Relaxed structures from a DFT study of an O vacancy near the interface of HfO2/SiO2 on Si(001)

They can include metastable forms and reference structures, such as a clean host or a free molecule. Learned potentials proposed many of the starting structures, and made any amorphous part.

A periodic cell (H4Hf33O129Si122), relaxed in r2SCAN:
288
Lattice="10.8885 0 0 0 10.8885 0 1.0762 -0.3654 37.9438" pbc="T T T"
O 2.846 2.752 0.153
O 8.305 8.121 0.193
Si 4.025 3.878 0.293
Si 9.433 9.292 0.269
Si 1.58 1.763 0.441
Si 1.986 7.074 0.369
Si 4.093 9.407 0.409
Si 7.17 6.996 0.496
Si 7.497 1.81 0.559
Si 9.17 3.594 0.605
Si 0.229 8.174 1.535
Si 2.819 0.07 1.609
Si 5.668 2.798 1.649
Si 8.469 0.042 1.719
Si 3.015 5.489 1.714
Si 5.619 8.224 1.748
Si 8.291 5.404 1.784
Si 0.088 2.792 1.868
Si 4.266 1.394 2.97
Si 9.774 6.812 2.985
Si 1.524 9.549 2.992
Si 1.556 4.183 3.072
Si 4.334 6.822 3.123
Si 7.025 9.593 3.05
Si 9.777 1.311 3.196
Si 6.923 4.119 3.152
Si 5.623 0.047 4.383
Si 8.345 2.724 4.437
Si 2.926 2.757 4.369
Si 0.207 5.514 4.434
Si 2.907 8.207 4.379
Si 8.4 8.183 4.363
Si 0.256 -0.035 4.487
Si 5.641 5.483 4.524
Si 1.607 1.387 5.781
Si 6.981 1.379 5.778
Si 4.252 4.096 5.793
Si 9.733 4.107 5.767
Si 7.057 6.849 5.796
Si 1.568 6.864 5.775
Si 9.737 9.513 5.787
Si 4.283 9.556 5.757
Si 8.367 0.012 7.104
Si 0.216 2.743 7.123
Si 5.639 2.746 7.13
Si 2.915 5.489 7.123
Si 5.663 8.203 7.128
Si 2.952 0.031 7.152
Si 8.394 5.463 7.154
Si 0.209 8.176 7.156
Si 4.322 1.387 8.511
Si 9.722 1.374 8.47
Si 1.571 4.128 8.475
Si 7.003 4.094 8.49
Si 4.302 6.82 8.488
Si 9.752 6.819 8.524
Si 1.576 9.539 8.495
Si 7.038 9.555 8.489
Si 11.062 -0.011 9.822
Si 8.351 2.72 9.846
Si 2.968 2.797 9.816
Si 5.708 0.031 9.851
Si 5.66 5.457 9.859
Si 11.109 5.455 9.866
Si 2.96 8.191 9.854
Si 8.376 8.185 9.865
Si 1.578 1.395 11.049
Si 9.694 4.104 11.178
Si 1.593 6.823 11.209
Si 7.011 6.822 11.22
Si 4.381 9.54 11.186
Si 7.032 1.361 11.278
Si 4.33 4.105 11.262
Si 9.71 9.542 11.257
Si 3.001 0.11 12.366
Si 11.071 2.67 12.399
Si 2.975 5.508 12.589
Si 8.37 5.477 12.581
Si 5.707 8.183 12.631
Si 11.116 8.178 12.566
Si 8.332 -0.038 12.688
Si 5.689 2.729 12.655
Si 1.532 4.039 13.693
Si 1.705 9.617 13.679
Si 4.287 1.316 13.935
Si 9.804 1.333 13.885
Si 7.051 4.108 14.015
Si 9.757 6.834 13.96
Si 4.285 6.889 14.026
Si 7.02 9.485 14.173
Si 0.573 0.177 15.088
Si 2.613 2.515 15.058
Si 10.963 5.184 15.078
Si 8.767 2.957 15.184
Si 3.291 8.74 15.15
Si 5.09 10.388 15.235
Si 5.89 5.738 15.296
Si 8.258 7.853 15.507
O 1.568 1.373 15.612
O 9.869 4.084 15.679
O 7.071 6.766 15.756
H 0.865 5.791 16.172
O 3.029 3.397 16.361
O 11.142 10.153 16.42
O 8.251 2.158 16.513
H 5.341 -0.08 16.644
O 2.446 8.546 16.573
O 5.201 5.321 16.709
O 8.873 8.069 17.03
Si 1.253 9.3 17.393
Si 2.625 3.402 17.929
O 6.499 3.408 17.921
Si 7.935 2.655 18.02
O 10.04 5.904 18.042
O 1.108 3.995 18.116
Si 5.387 4.566 18.113
Si 9.801 7.493 18.246
O 11.238 8.226 18.185
O 2.74 1.884 18.437
O 9.265 3.466 18.515
O 1.956 10.269 18.458
O 3.881 4.193 18.618
Si 10.535 4.49 18.683
O 7.635 1.419 18.986
Si 2.11 0.719 19.334
O 6.072 5.486 19.262
O 9.138 7.762 19.732
O 0.639 1.295 19.779
O 6.837 10.014 19.989
Si 7.673 0.494 20.299
O 10.752 4.73 20.261
O 9.273 0.23 20.565
O 3.004 0.364 20.619
Si 6.442 5.119 20.799
Si 10.574 1.039 21.038
O 7.893 4.514 21.175
Hf 6.055 8.717 21.246
Si 9.254 7.986 21.343
O 5.328 4.117 21.411
O 6.398 6.594 21.481
O 2.975 2.969 21.604
O 3.225 5.671 21.626
O 7.148 1.184 21.653
O 10.323 9.014 21.847
O 10.171 2.398 21.915
Hf 9.79 4.463 21.894
O 4.213 8.143 21.923
Si 3.845 4.222 22.028
O 1.646 7.764 22.113
O 7.854 8.472 22.092
O 11.464 0.346 22.231
O 9.395 6.555 22.157
Hf 2.99 1.093 22.45
Si 3.055 7.1 22.359
O 5.57 10.109 22.552
Hf 0.864 9.27 23.165
O 11.31 4.914 23.253
Hf 7.54 6.514 23.308
O 2.769 10.062 23.395
Hf 6.606 0.738 23.518
O 4.712 1.636 23.468
O 1.69 2.051 23.671
O 3.77 4.301 23.729
O 6.438 4.878 23.816
Hf 10.538 1.586 23.947
O 8.496 1.925 24.035
O 8.882 4.826 24.023
O 3.318 6.983 24.018
O 5.862 7.466 24.051
Hf 4.558 9.137 24.13
Hf 1.792 3.95 24.413
O 10.809 -0.235 24.689
O 11.519 7.835 24.659
Hf 10.378 6.146 24.791
O 8.647 7.326 24.79
O 6.499 10.001 24.843
Hf 7.493 3.521 25.004
Hf 4.966 5.789 24.954
O 10.999 2.978 25.343
O 4.263 0.05 25.416
O 6.47 1.701 25.373
Hf 4.443 2.204 25.575
O 1.19 5.456 25.684
O 2.673 3.046 26.012
O 5.526 3.938 25.96
O 3.679 8.588 25.958
Hf 2.15 7.249 26.101
O 6.556 6.247 26.298
O 3.658 5.841 26.473
O 9.155 9.268 26.692
Hf 6.209 -0.208 26.76
Hf 8.15 7.575 26.756
Hf 10.687 10.406 26.756
O 7.979 3.785 26.887
O 9.989 6.484 26.89
O 1.666 0.729 26.979
O 1.338 9.022 27.021
Hf 3.235 10.287 27.047
O 9.997 1.368 27.118
Hf 0.98 2.6 27.281
O 4.616 1.306 27.423
O 6.76 8.877 27.551
Hf 6.471 4.959 27.895
O 7.157 1.128 28.067
O 10.317 3.834 28.194
O 2.098 6.958 28.174
Hf 8.771 2.368 28.319
O 2.173 3.805 28.417
O 8.019 6.207 28.513
O 4.888 3.884 28.61
Hf 3.435 5.452 28.562
Hf 9.892 5.678 28.808
O 5.182 6.562 28.763
O 10.699 10.157 28.895
Hf 1.117 8.576 29.102
O 2.93 9.683 29.07
Hf 5.55 1.947 29.189
Hf 5.574 8.574 29.198
O 0.884 1.842 29.412
O 7.285 3.464 29.382
O 5.443 -0.152 29.785
O 10.863 7.089 29.869
O 3.683 1.621 29.97
O 9.206 1.803 30.218
O 7.211 8.367 30.238
Hf 2.281 3.005 30.283
O 2.823 5.155 30.425
Hf 10.845 0.444 30.58
Hf 3.694 10.532 30.71
O 9.524 4.634 30.764
O 4.48 8.641 31
O 0.941 9.375 30.988
O 5.82 2.572 31.273
Hf 7.871 3.243 31.381
O 1.858 0.894 31.668
O 1.013 3.723 31.763
Si 7.579 8.469 31.794
Si 10.529 4.528 32.022
O 9.066 7.92 32.047
O 3.46 3.44 32.122
O 7.049 4.939 32.076
O 2.349 7.27 32.232
Hf 11.033 7.942 32.178
O 9.82 0.05 32.267
O 7.364 9.988 32.306
Si 4.786 2.639 32.525
Hf 2.49 5.249 32.487
O 7.805 1.728 32.63
O 11.152 5.905 32.569
O 6.461 7.6 32.687
O 4.181 1.138 32.832
O 3.138 9.88 32.814
Si 8.348 0.243 32.915
Hf 4.017 7.999 32.944
O 4.676 5.968 32.951
Si 2.649 0.513 33.057
O 9.706 3.648 33.128
Si 6.336 5.971 33.065
O 5.405 3.312 33.873
O 11.078 8.767 33.946
O 1.848 0.833 34.379
O 2.333 5.246 34.442
O 8.21 0.082 34.544
O 7.125 5.877 34.497
Si 9.922 3.477 34.783
O 3.361 7.651 34.822
O 11.453 2.938 35.125
O 9.184 7.497 35.249
O 8.735 2.527 35.289
O 9.561 4.947 35.339
O 3.443 2.573 35.354
Si 5.075 2.811 35.401
Si 10.672 8.176 35.389
Si 1.902 2.017 35.492
Si 8.403 6.095 35.485
Si 2.381 6.507 35.451
Si 7.766 1.247 35.571
O 6.151 1.573 35.552
O 11.762 7.041 35.746
O 5.417 3.826 36.632
O 10.736 9.271 36.615
O 2.811 5.925 36.911
O 1.82 1.317 36.95
O 7.776 6.047 36.984
O 8.128 0.776 37.066
H 5.823 9.61 37.143
H 10.745 3.659 37.23
O 4.091 7.902 37.879

A periodic cell (H4Hf33O129Si122, charge +1, net moment 1 μB), relaxed in r2SCAN:
288
Lattice="10.8885 0 0 0 10.8885 0 1.0762 -0.3654 37.9438" pbc="T T T"
O 2.859 2.744 0.105
O 8.331 8.123 0.16
Si 4.034 3.872 0.28
Si 9.459 9.294 0.268
Si 1.604 1.741 0.402
Si 2.022 7.086 0.355
Si 4.124 9.42 0.412
Si 7.206 6.989 0.474
Si 7.508 1.812 0.579
Si 9.182 3.586 0.594
Si 0.251 8.168 1.527
Si 2.838 0.071 1.609
Si 8.483 0.034 1.72
Si 5.673 2.8 1.652
Si 3.029 5.484 1.701
Si 5.644 8.21 1.731
Si 0.11 2.775 1.834
Si 8.313 5.401 1.776
Si 4.276 1.394 2.975
Si 9.792 6.808 2.981
Si 1.54 9.546 2.988
Si 7.039 9.581 3.047
Si 6.936 4.121 3.149
Si 1.565 4.172 3.054
Si 4.351 6.816 3.114
Si 9.796 1.309 3.186
Si 5.634 0.037 4.38
Si 8.357 2.719 4.43
Si 2.932 2.755 4.369
Si 0.219 5.501 4.427
Si 2.921 8.2 4.374
Si 8.413 8.175 4.362
Si 0.266 -0.041 4.485
Si 5.651 5.48 4.524
Si 1.614 1.383 5.782
Si 6.99 1.372 5.774
Si 4.258 4.092 5.794
Si 9.74 4.101 5.767
Si 7.065 6.845 5.798
Si 1.576 6.854 5.771
Si 4.291 9.55 5.758
Si 9.745 9.507 5.787
Si 8.37 0.003 7.107
Si 0.219 2.735 7.126
Si 5.642 2.736 7.131
Si 2.917 5.481 7.127
Si 5.668 8.197 7.132
Si 2.957 0.024 7.154
Si 8.398 5.456 7.157
Si 0.214 8.165 7.155
Si 4.323 1.381 8.519
Si 9.723 1.366 8.473
Si 1.571 4.121 8.484
Si 7.003 4.087 8.492
Si 4.302 6.814 8.49
Si 9.753 6.812 8.53
Si 1.577 9.532 8.495
Si 7.038 9.55 8.498
Si 11.061 -0.021 9.827
Si 8.349 2.71 9.848
Si 2.962 2.787 9.83
Si 5.704 0.024 9.864
Si 5.655 5.448 9.862
Si 11.106 5.446 9.878
Si 2.957 8.183 9.856
Si 8.375 8.177 9.875
Si 1.568 1.383 11.067
Si 9.687 4.09 11.189
Si 1.591 6.82 11.218
Si 7.002 6.812 11.227
Si 4.369 9.532 11.197
Si 7.033 1.357 11.287
Si 4.324 4.101 11.272
Si 9.711 9.534 11.268
Si 2.983 0.093 12.388
Si 11.055 2.655 12.422
Si 2.967 5.506 12.604
Si 8.353 5.46 12.587
Si 5.693 8.172 12.639
Si 11.113 8.168 12.582
Si 8.332 -0.043 12.699
Si 5.685 2.725 12.661
Si 1.518 4.036 13.702
Si 1.689 9.606 13.72
Si 4.284 1.31 13.937
Si 9.789 1.323 13.926
Si 7.034 4.103 14.037
Si 9.742 6.814 13.959
Si 4.271 6.89 14.051
Si 7.009 9.478 14.168
Si 0.572 0.179 15.133
Si 2.615 2.515 15.052
Si 10.938 5.166 15.091
Si 8.737 2.948 15.22
Si 3.293 8.75 15.188
Si 5.093 10.392 15.243
Si 5.874 5.739 15.321
Si 8.242 7.844 15.488
O 1.573 1.381 15.628
O 9.85 4.067 15.72
O 7.061 6.76 15.786
H 0.841 5.783 16.18
O 3.033 3.39 16.368
O 11.177 10.199 16.508
O 8.188 2.166 16.559
O 2.481 8.595 16.643
H 5.352 -0.074 16.651
O 5.179 5.338 16.746
O 8.885 8.082 17.004
Si 1.272 9.315 17.461
Si 2.59 3.399 17.917
O 6.459 3.44 18.003
O 10.014 5.9 18.044
Si 7.881 2.663 18.063
O 1.07 3.983 18.107
Si 5.332 4.589 18.151
Si 9.795 7.495 18.216
O 11.24 8.214 18.206
O 2.684 1.885 18.455
O 9.225 3.459 18.549
O 3.825 4.192 18.645
O 1.944 10.239 18.606
Si 10.5 4.48 18.666
O 7.574 1.45 19.071
O 5.965 5.518 19.332
Si 2.077 0.745 19.39
O 9.097 7.763 19.697
O 0.599 1.302 19.838
O 6.745 10.063 20.12
O 10.72 4.703 20.254
Si 7.617 0.535 20.387
O 9.215 0.237 20.628
O 2.992 0.53 20.708
Si 6.36 5.131 20.851
Si 10.531 1.024 21.087
O 7.81 4.506 21.184
Si 9.24 7.953 21.297
Hf 6.047 8.75 21.381
O 5.245 4.087 21.451
O 6.313 6.598 21.575
O 3.249 5.751 21.676
O 7.112 1.194 21.767
O 10.3 8.99 21.804
Hf 9.722 4.435 21.852
O 10.14 2.374 21.984
O 4.152 8.271 21.957
O 2.744 3.151 22.072
O 9.37 6.527 22.114
O 1.602 7.797 22.133
O 7.87 8.437 22.106
Si 3.836 4.322 22.167
O 11.414 0.315 22.274
Si 3.023 7.18 22.368
Hf 2.913 1.08 22.585
O 5.7 10.024 22.885
O 11.267 4.854 23.184
Hf 0.742 9.259 23.194
Hf 7.574 6.576 23.35
O 2.682 10.074 23.526
O 4.61 1.601 23.607
Hf 6.689 0.771 23.672
O 3.833 4.469 23.847
O 6.421 4.953 23.838
O 1.584 1.862 23.856
Hf 10.428 1.584 24.026
O 8.444 2.079 24.043
O 8.849 4.891 24.02
O 3.323 7.124 24.038
Hf 1.799 3.858 24.224
O 5.89 7.574 24.15
Hf 4.39 9.074 24.167
O 11.487 7.825 24.684
O 10.592 10.579 24.689
Hf 10.434 6.047 24.772
O 8.754 7.409 24.786
Hf 7.495 3.634 25.039
Hf 4.994 5.877 25.008
O 7.348 10.36 25.091
O 10.953 3.086 25.313
O 6.468 1.831 25.446
O 4.627 -0.166 25.528
O 1.347 5.453 25.503
Hf 4.463 2.302 25.623
O 2.647 3.059 25.939
O 5.513 4.02 26.029
Hf 2.133 7.269 26.092
O 3.713 8.58 26.086
O 6.676 6.208 26.287
O 3.696 5.931 26.52
Hf 8.305 7.513 26.744
Hf 10.7 10.411 26.731
Hf 6.346 -0.134 26.755
O 9.944 6.113 26.783
O 1.629 0.713 26.861
O 9.917 1.368 26.945
O 7.991 3.76 26.937
O 1.426 9.123 26.916
Hf 0.984 2.636 27.212
Hf 3.194 10.284 27.189
O 9.822 8.693 27.344
O 4.61 1.375 27.39
O 6.943 8.884 27.443
Hf 6.488 4.935 27.9
O 1.946 6.964 28.131
O 7.141 1.09 28.182
O 10.345 3.742 28.199
Hf 8.821 2.331 28.327
O 2.198 3.826 28.344
O 4.881 9.971 28.393
Hf 3.349 5.507 28.539
O 8.006 6.248 28.518
O 4.862 3.905 28.636
Hf 9.852 5.584 28.814
O 5.22 6.47 28.771
O 10.623 10.435 28.862
Hf 11.613 8.604 28.958
O 2.494 9.78 29.093
Hf 5.559 2.083 29.178
Hf 5.858 8.317 29.166
O 0.936 1.87 29.344
O 7.327 3.488 29.362
O 10.776 6.995 29.835
O 3.743 1.562 29.878
O 9.232 1.845 30.237
Hf 2.335 2.986 30.225
O 7.424 8.377 30.289
O 2.806 5.142 30.394
Hf 3.726 10.451 30.512
Hf 10.897 0.496 30.615
O 9.566 4.597 30.744
O 4.653 8.66 30.8
O 11.543 9.323 30.9
O 5.853 2.605 31.238
Hf 7.916 3.232 31.401
O 1.947 0.861 31.574
O 1.055 3.64 31.713
Si 7.685 8.455 31.874
Si 10.589 4.467 31.99
O 7.106 4.957 32.038
O 3.508 3.419 32.062
O 2.42 7.261 32.163
O 9.115 7.823 32.194
Hf 11.084 7.893 32.207
O 9.876 0.175 32.319
O 7.464 9.98 32.335
Si 4.835 2.638 32.517
Hf 2.542 5.224 32.466
O 11.243 5.835 32.526
O 7.77 1.727 32.642
O 3.227 9.858 32.612
O 6.475 7.607 32.664
O 4.265 1.136 32.822
O 4.728 5.952 32.884
Hf 4.091 7.985 32.872
Si 8.397 0.276 32.953
Si 2.753 0.488 32.96
Si 6.388 5.963 33.048
O 9.736 3.605 33.087
O 5.438 3.341 33.852
O 11.151 8.789 33.93
O 1.943 0.779 34.289
O 2.414 5.267 34.41
O 7.194 5.888 34.463
O 8.249 0.093 34.569
O 3.452 7.664 34.727
Si 9.97 3.448 34.758
O 11.498 2.878 35.054
O 9.268 7.489 35.226
O 8.762 2.537 35.276
O 3.473 2.562 35.297
O 9.638 4.941 35.27
Si 1.954 1.954 35.43
Si 5.101 2.82 35.384
Si 2.47 6.532 35.418
Si 10.741 8.196 35.382
O 6.177 1.585 35.522
Si 8.48 6.089 35.459
Si 7.789 1.262 35.587
O 11.858 7.076 35.698
O 5.431 3.833 36.613
O 10.786 9.277 36.609
O 1.872 1.26 36.887
O 2.901 5.957 36.868
O 7.85 6.024 36.949
O 8.135 0.795 37.077
H 5.853 9.63 37.148
H 10.732 3.628 37.198
O 4.113 7.928 37.866

A periodic cell (H4Hf33O129Si122), relaxed in r2SCAN:
288
Lattice="10.8885 0 0 0 10.8885 0 1.0762 -0.3654 37.9438" pbc="T T T"
O 2.862 2.752 0.169
O 8.325 8.127 0.206
Si 4.039 3.88 0.305
Si 9.452 9.299 0.271
Si 1.599 1.757 0.448
Si 2.009 7.082 0.371
Si 4.118 9.414 0.417
Si 7.185 7.005 0.505
Si 7.51 1.81 0.576
Si 9.184 3.592 0.618
Si 0.248 8.177 1.534
Si 2.84 0.071 1.617
Si 8.489 0.042 1.728
Si 5.683 2.802 1.66
Si 3.031 5.493 1.718
Si 8.306 5.407 1.787
Si 5.638 8.229 1.759
Si 0.106 2.79 1.872
Si 4.285 1.394 2.977
Si 9.794 6.813 2.983
Si 1.542 9.547 2.994
Si 1.573 4.183 3.073
Si 4.351 6.823 3.128
Si 7.046 9.595 3.057
Si 9.796 1.31 3.201
Si 6.941 4.122 3.159
Si 5.641 0.046 4.386
Si 8.362 2.722 4.438
Si 2.942 2.756 4.37
Si 0.223 5.512 4.433
Si 2.923 8.206 4.381
Si 8.42 8.18 4.362
Si 0.275 -0.038 4.489
Si 5.657 5.483 4.528
Si 1.626 1.384 5.78
Si 6.999 1.376 5.778
Si 4.269 4.093 5.793
Si 9.751 4.104 5.766
Si 7.076 6.847 5.795
Si 1.584 6.859 5.773
Si 9.756 9.508 5.785
Si 4.301 9.553 5.756
Si 2.97 0.027 7.149
Si 8.384 0.005 7.1
Si 0.233 2.738 7.119
Si 5.655 2.741 7.127
Si 2.929 5.484 7.12
Si 5.681 8.199 7.125
Si 8.411 5.458 7.151
Si 0.226 8.17 7.153
Si 4.34 1.382 8.507
Si 9.739 1.366 8.462
Si 1.587 4.121 8.472
Si 7.02 4.088 8.484
Si 4.319 6.813 8.479
Si 9.769 6.812 8.519
Si 1.594 9.533 8.487
Si 7.056 9.548 8.486
Si 5.725 0.025 9.844
Si 11.08 -0.019 9.813
Si 8.367 2.71 9.834
Si 2.984 2.791 9.811
Si 5.674 5.449 9.85
Si 2.977 8.182 9.842
Si 11.124 5.445 9.861
Si 8.394 8.174 9.858
Si 1.594 1.386 11.04
Si 9.708 4.089 11.169
Si 1.612 6.814 11.197
Si 7.027 6.808 11.209
Si 4.396 9.531 11.173
Si 9.732 9.531 11.245
Si 7.051 1.356 11.267
Si 4.346 4.099 11.255
Si 3.015 0.097 12.354
Si 11.088 2.66 12.391
Si 5.707 2.724 12.644
Si 2.99 5.501 12.581
Si 8.376 5.453 12.57
Si 5.723 8.173 12.612
Si 11.135 8.164 12.554
Si 8.353 -0.047 12.668
Si 1.548 4.03 13.685
Si 1.724 9.601 13.669
Si 4.308 1.306 13.913
Si 9.823 1.317 13.872
Si 9.771 6.808 13.93
Si 7.061 4.092 14.023
Si 4.304 6.884 14.012
Si 7.041 9.477 14.141
Si 2.635 2.501 15.035
Si 0.595 0.163 15.076
Si 10.967 5.163 15.067
Si 3.33 8.746 15.132
Si 8.78 2.926 15.18
Si 5.124 10.387 15.21
Si 5.899 5.736 15.293
Si 8.274 7.839 15.454
O 1.589 1.362 15.592
O 9.878 4.058 15.677
O 7.086 6.761 15.744
H 0.862 5.785 16.158
O 3.053 3.367 16.349
O 11.18 10.151 16.419
O 8.271 2.102 16.504
H 5.373 -0.085 16.621
O 2.517 8.583 16.575
O 5.194 5.351 16.712
O 8.921 8.074 16.958
Si 1.294 9.294 17.383
O 6.455 3.36 17.808
Si 2.604 3.384 17.903
Si 7.9 2.634 17.987
O 10.03 5.889 18.021
O 1.082 3.976 18.054
Si 5.369 4.528 18.079
O 11.296 8.168 18.116
Si 9.836 7.488 18.172
O 2.684 1.875 18.442
O 9.207 3.476 18.485
O 1.942 10.246 18.5
O 3.862 4.172 18.6
Si 10.511 4.462 18.64
O 7.586 1.46 19.026
O 6.103 5.381 19.253
Si 2.065 0.714 19.352
O 9.167 7.83 19.632
O 0.581 1.261 19.793
O 6.747 10.073 20.036
O 10.744 4.638 20.219
Si 7.61 0.538 20.342
O 9.2 0.242 20.617
O 2.974 0.41 20.641
Si 6.347 5.092 20.82
Si 10.532 1.018 21.07
Si 9.283 7.969 21.245
Hf 6.026 8.729 21.271
O 5.246 4.058 21.397
O 7.803 4.624 21.37
O 6.2 6.582 21.472
O 3.238 5.711 21.611
O 7.072 1.227 21.697
O 2.831 3.027 21.709
O 10.297 9.012 21.828
O 10.134 2.377 21.949
Hf 9.838 4.448 21.895
O 4.162 8.235 21.924
O 9.443 6.511 21.964
O 7.848 8.368 21.969
Si 3.787 4.245 22.057
O 1.616 7.758 22.137
O 11.434 0.33 22.249
Si 3.044 7.132 22.345
Hf 2.92 1.106 22.481
O 5.662 10.039 22.707
Hf 7.6 6.376 23.096
O 11.296 4.892 23.216
Hf 0.783 9.238 23.205
O 4.671 1.64 23.445
O 2.709 10.054 23.416
Hf 6.577 0.764 23.563
O 3.743 4.358 23.744
O 1.645 1.98 23.755
O 6.424 4.897 23.817
Hf 10.485 1.578 24
O 8.879 4.804 24.004
O 3.404 7.064 23.992
O 8.434 1.901 24.055
O 6.001 7.543 24.149
Hf 4.416 9.114 24.122
Hf 1.757 3.936 24.369
O 8.706 7.342 24.488
O 11.493 7.807 24.691
O 10.741 10.629 24.686
Hf 10.316 6.11 24.938
Hf 7.455 3.533 25.032
Hf 5.001 5.822 24.992
O 6.668 9.956 25.034
O 10.937 3.026 25.346
O 4.297 0.044 25.395
O 6.418 1.708 25.399
Hf 4.388 2.268 25.567
O 1.284 5.459 25.61
Hf 7.483 8.234 25.845
O 5.485 3.959 25.882
O 2.622 3.068 26.006
O 3.631 8.606 25.968
Hf 2.112 7.241 26.149
O 6.577 6.356 26.342
O 3.69 5.9 26.5
O 9.085 9.176 26.48
Hf 10.571 10.36 26.769
Hf 6.049 -0.055 26.882
O 1.568 0.733 26.896
O 7.937 3.83 26.9
O 10.048 6.333 26.883
O 1.267 9.018 27.026
Hf 3.14 10.317 27.025
O 9.911 1.347 27.089
Hf 0.946 2.612 27.288
O 4.523 1.419 27.421
O 6.665 9.018 27.549
Hf 6.571 5.12 27.997
O 7.092 1.214 28.101
O 10.303 3.804 28.221
O 2.084 6.969 28.201
Hf 8.76 2.399 28.34
O 2.182 3.806 28.414
O 4.94 3.972 28.608
Hf 3.452 5.461 28.576
Hf 9.902 5.712 28.786
O 5.187 6.62 28.806
O 8.027 6.026 28.887
O 10.597 10.131 28.884
Hf 1.064 8.584 29.108
O 2.8 9.803 29.055
Hf 5.541 2.067 29.216
Hf 5.655 8.579 29.265
O 0.894 1.818 29.388
O 7.276 3.44 29.434
O 5.42 -0.135 29.706
O 10.857 7.105 29.929
O 3.695 1.676 30
O 9.208 1.77 30.211
Hf 2.256 3.014 30.295
O 7.269 8.404 30.296
O 2.811 5.155 30.427
Hf 10.819 0.442 30.57
Hf 3.673 10.568 30.662
O 9.557 4.571 30.813
O 4.455 8.673 30.957
O 0.907 9.393 30.987
O 5.825 2.584 31.301
Hf 7.888 3.276 31.401
O 1.862 0.914 31.655
O 1.037 3.707 31.815
Si 7.604 8.49 31.862
O 3.472 3.462 32.13
Si 10.55 4.51 32.068
O 7.047 4.96 32.097
O 9.069 7.914 32.138
O 2.357 7.281 32.22
Hf 11.039 7.929 32.174
O 9.837 0.073 32.286
O 7.379 10.012 32.357
Si 4.788 2.655 32.546
Hf 2.502 5.258 32.498
O 11.175 5.898 32.59
O 7.826 1.757 32.653
O 6.443 7.628 32.705
O 3.137 9.9 32.785
Si 8.371 0.275 32.941
O 4.181 1.158 32.856
Hf 4.011 8.025 32.934
Si 2.65 0.531 33.046
O 4.675 5.988 32.958
Si 6.334 5.992 33.083
O 9.734 3.649 33.192
O 5.41 3.329 33.894
O 11.111 8.761 33.948
O 1.851 0.849 34.372
O 2.348 5.26 34.453
O 7.136 5.905 34.509
O 8.246 0.11 34.57
Si 9.94 3.491 34.837
O 3.364 7.674 34.81
O 11.47 2.947 35.175
O 9.201 7.513 35.265
O 8.748 2.549 35.353
O 3.456 2.574 35.376
Si 5.087 2.818 35.416
O 9.574 4.965 35.382
Si 10.693 8.186 35.392
Si 1.917 2.013 35.506
Si 8.414 6.115 35.5
Si 2.396 6.524 35.454
Si 7.782 1.262 35.6
O 6.165 1.583 35.568
O 11.78 7.053 35.769
O 5.429 3.834 36.647
O 10.752 9.283 36.62
O 2.843 5.94 36.909
O 1.846 1.294 36.957
O 7.775 6.072 36.995
O 8.127 0.77 37.093
H 10.765 3.663 37.248
H 5.85 9.618 37.153
O 4.116 7.911 37.887
